Tetragonal SrHg2PAs from first principles

SrHg2PAs was modelled from SrMg2PAs (P4mm; itself a randomly generated crystal) by replacing Mg by Hg.

How was it computed?
r2SCAN: meta-GGA DFT (our DFT code), gave the structure
PBEsol: plane-wave DFT (our DFT code), relaxed for itself
PET-OMAD-S: machine-learned potential, relaxed for itself

Computing times, on virtual CPUs of a shared Intel Xeon (Granite Rapids) server
Method | k-points | One run
r2SCAN (our DFT code) | 8×8×5 | 31 s on 1 CPU
r2SCAN (VASP) | 8×8×5 | not given
PBEsol (our DFT code) | 8×8×5 | 16 s on 1 CPU
TPSS (VASP) | 8×8×5 | not given
HSE03 (our DFT code) | 5×5×3 | 1.8 min on 2 CPUs
PET-OMAD-S | n/a | under 1 s on 1 CPU
One run is the wall time to compute the 5-atom cell from scratch, at fixed geometry with those k-points, plus any analysis of its bands, orbitals and charges, which differs between methods.

A machine-learned potential finds that this structure, once disturbed, distorts and gains at least 51 meV per atom. The density of states is a broadened average over interpolated bands, and can be 20% or more from the value at the Fermi level itself. The orbitals' densities at the program's own Fermi level add up to more than the r2SCAN density of states. Two such values in three are over 10% too low, and some by half. The formation energy's elemental references include orthorhombic P.

Where are the atoms?
The crystal is tetragonal (P4mm). Its primitive cell in extended XYZ format, in Å:
5
Lattice="4.4538 0 0 0 4.4538 0 0 0 7.1051" pbc="T T T"
Hg 0 2.227 4.002
Hg 2.227 0 4.002
P 2.227 2.227 2.676
As 0 0 6.019
Sr 2.227 2.227 6.75

What does the calculation predict?
Method | Formation energy (eV/atom) | Volume per atom (Å³) | Density of states at E_F (states/eV per atom)
r2SCAN | −0.332 | 28.19 | 0.07
PBEsol | −0.284 | 27.23 | 0.09
PET-OMAD-S | −0.289 | 27.35 | n/a

It has no band gap in r2SCAN.

What is known of its stability?
At 0 K, PET-OMAD-S finds almost no stiffness against one strain.